Computed properties of Na2MoCl6 (P-31m)

Na2MoCl6 was built from Na2MoF6 (P-31m; itself a constructed crystal) by replacing F by Cl.

Method
We optimised the atoms and lattice with plane-wave r2SCAN in VASP, keeping the symmetry. For comparison we relaxed it with PBEsol (GPAW).

Computing times, on virtual CPUs of a shared Intel Xeon server
Method | k-points | One run
r2SCAN (VASP) | 7×7×7 | not given
r2SCAN (GPAW) | 7×7×7 | 7.8 min on 8 CPUs
PBEsol (GPAW) | 7×7×7 | 3.1 min on 6 CPUs
HSE06 (VASP) | 4×4×4 | not given
PBEsol+DMFT (w2dynamics) | 6×6×6 | not given
One run is the wall time to compute the 9-atom cell from scratch, at fixed geometry with those k-points, plus any analysis of its bands, orbitals and charges, which differs between methods. DMFT's k-points and times are for primitive cells, which can have fewer atoms, and one run covers its bands and all the iterations of its loop.

r2SCAN often misses the gap of magnetic compounds like this one. The density of states is a broadened average over interpolated bands, and can be 20% or more from the value at the Fermi level itself. The spins were started parallel, and another order may lie lower.

Properties
Property | r2SCAN | PBEsol
Formation energy (eV/atom) | −1.515 | −1.303
Spin moment per atom (μB) | 0.22 | 0.22
Volume per atom (Å³) | 24.25 | 23.95
Density of states within 0.4 eV of E_F (states/eV per atom) | 0.28 | 0.41

It has no band gap in r2SCAN, and the states at the Fermi level are mainly Mo d. Dynamical mean-field theory (PBEsol+DMFT in w2dynamics; U = 3.7 eV and J = 0.53 eV on Mo d; a static U of 4 eV on Cl p) describes the paramagnet at 600 K. Such results depend on U and J, and some true Mott insulators stay metals. The paramagnet is a bad metal, in which d electrons of Mo scatter too strongly to form quasiparticles, so it has no mass enhancement. It has unscreened d moments of up to 1.9 μB.

Structure
The crystal is trigonal (P-31m). Its primitive cell in extended XYZ format, in Å:
9
Lattice="0 -3.2837 5.6875 0 6.5673 0 -5.8426 0 0" pbc="T T T"
Cl -1.563 -0.985 1.706
Cl -4.28 -2.299 3.982
Cl -1.563 1.97 0
Cl -4.28 4.598 0
Cl -1.563 2.299 3.982
Cl -4.28 0.985 1.706
Na 0 3.284 1.896
Na 0 0 3.792
Mo -2.921 0 0